Relaxed crystal structures

RhSbSe (P213), relaxed in r2SCAN:
{"group": "P2_13", "cell": {"a": 6.226}, "sites": [["Rh", "4a", 0.254, 0.254, 0.254], ["Sb", "4a", 0.6271, 0.6271, 0.6271], ["Se", "4a", 0.8713, 0.8713, 0.8713]]}

Rb2SnSb2Se6 (P-3), relaxed in r2SCAN:
{"group": "P-3", "cell": {"a": 7.279, "c": 7.891}, "sites": [["Rb", "2d", "1/3", "2/3", 0.4221], ["Sn", "1a", 0, 0, 0], ["Sb", "2d", "1/3", "2/3", 0.9574], ["Se", "6g", 0.0943, 0.3277, 0.784]]}

InSbSe (Pm), relaxed in r2SCAN:
{"group": "Pm", "cell": {"a": 6.877, "b": 4.092, "c": 7.784, "beta": 106.66}, "sites": [["In", "1a", 0, 0, 0], ["In", "1b", 0.4663, 0.5, 0.0194], ["Sb", "1a", 0.2013, 0, 0.3743], ["Sb", "1b", 0.4949, 0.5, 0.3877], ["Se", "1a", 0.5998, 0, 0.8681], ["Se", "1b", 0.0835, 0.5, 0.8144]]}

RbSbSe2 (P-1), relaxed in r2SCAN:
{"group": "P-1", "cell": {"a": 6.751, "b": 6.808, "c": 12.749, "alpha": 101.1, "beta": 99, "gamma": 104.35}, "sites": [["Rb", "2i", 0.1714, 0.4368, 0.3475], ["Rb", "2i", 0.2168, 0.8963, 0.0811], ["Sb", "2i", 0.2838, 0.9888, 0.5858], ["Sb", "2i", 0.307, 0.411, 0.8486], ["Se", "2i", 0.257, 0.0161, 0.8188], ["Se", "2i", 0.2902, 0.3768, 0.6245], ["Se", "2i", 0.2979, 0.4257, 0.0918], ["Se", "2i", 0.3247, 0.9811, 0.3669]]}
